Relaxed point defects in Y2ThNi2 (Immm)

Each is one defect in a periodic cell, named by the atoms that it adds and removes. Nearby atoms may have rearranged, and its site needn't be the most stable one. Unless it was free, the lattice is the bulk crystal's, which may come from another functional.

One interstitial H atom (HNi4Th2Y4, net moment 0.9 μB), relaxed in r2SCAN with the lattice free:
11
Lattice="-0.0039 -6.1987 0.115 -1.8523 -9.2137 -4.9441 3.6805 -18.4224 -9.8876" pbc="T T T"
Ni 1.842 -29.518 -14.549
H 1.823 -25.36 -11.888
Y 1.829 -27.616 -11.613
Th 1.831 -18.426 -9.826
Ni -0.023 -20.297 -9.512
Y 1.869 -15.362 -7.971
Y -0.012 -18.494 -6.662
Ni 1.854 -13.509 -5.045
Th 0 -9.206 -4.914
Y -0.032 -6.166 -3.006
Ni -0.019 -4.33 -0.194
